Relaxed structures: Ba3In2O5Se

In Ba3In2O5Se, a fraction x of the Se atoms was replaced by Te. Every composition used one cell of 22 atoms with 2 of these sites, and the atoms and the lattice relaxed.

Ba3In2O5Se (P4/mmm), relaxed in HSE06 (VASP):
{"group": "P4/mmm", "cell": {"a": 4.213, "c": 11.736}, "sites": [["Ba", "1a", 0, 0, 0], ["Ba", "2g", 0, 0, 0.3451], ["In", "2h", 0.5, 0.5, 0.1768], ["O", "1c", 0.5, 0.5, 0], ["O", "4i", 0, 0.5, 0.2011], ["Se", "1d", 0.5, 0.5, 0.5]]}

Ba6In4O10TeSe (I4/mmm), relaxed in PBEsol (VASP):
{"group": "I4/mmm", "cell": {"a": 5.989, "c": 23.218}, "sites": [["Ba", "4d", 0, 0.5, 0.25], ["Ba", "8g", 0, 0.5, 0.0793], ["In", "4e", 0, 0, 0.1609], ["In", "4e", 0, 0, 0.3393], ["O", "4e", 0, 0, 0.2501], ["O", "16m", 0.2498, 0.2498, 0.15], ["Se", "2a", 0, 0, 0], ["Te", "2b", 0, 0, 0.5]]}

Ba6In4O10TeSe (I4/mmm), relaxed in r2SCAN (VASP):
{"group": "I4/mmm", "cell": {"a": 6.013, "c": 23.651}, "sites": [["Ba", "4d", 0, 0.5, 0.25], ["Ba", "8g", 0, 0.5, 0.0799], ["In", "4e", 0, 0, 0.1624], ["In", "4e", 0, 0, 0.3378], ["O", "4e", 0, 0, 0.2501], ["O", "16m", 0.2498, 0.2498, 0.1511], ["Se", "2a", 0, 0, 0], ["Te", "2b", 0, 0, 0.5]]}

Ba3In2O5Te (P4/mmm), relaxed in HSE06 (VASP):
{"group": "P4/mmm", "cell": {"a": 4.254, "c": 11.981}, "sites": [["Ba", "1a", 0, 0, 0], ["Ba", "2g", 0, 0, 0.3351], ["In", "2h", 0.5, 0.5, 0.1726], ["O", "1c", 0.5, 0.5, 0], ["O", "4i", 0, 0.5, 0.1953], ["Te", "1d", 0.5, 0.5, 0.5]]}

Ba3In2O5Te (P4/mmm), relaxed in PBEsol (VASP):
{"group": "P4/mmm", "cell": {"a": 4.254, "c": 11.733}, "sites": [["Ba", "1a", 0, 0, 0], ["Ba", "2g", 0, 0, 0.3362], ["In", "2h", 0.5, 0.5, 0.1763], ["O", "1c", 0.5, 0.5, 0], ["O", "4i", 0, 0.5, 0.1971], ["Te", "1d", 0.5, 0.5, 0.5]]}

Ba3In2O5Te (P4/mmm), relaxed in r2SCAN (VASP):
{"group": "P4/mmm", "cell": {"a": 4.271, "c": 11.952}, "sites": [["Ba", "1a", 0, 0, 0], ["Ba", "2g", 0, 0, 0.3351], ["In", "2h", 0.5, 0.5, 0.1732], ["O", "1c", 0.5, 0.5, 0], ["O", "4i", 0, 0.5, 0.1948], ["Te", "1d", 0.5, 0.5, 0.5]]}
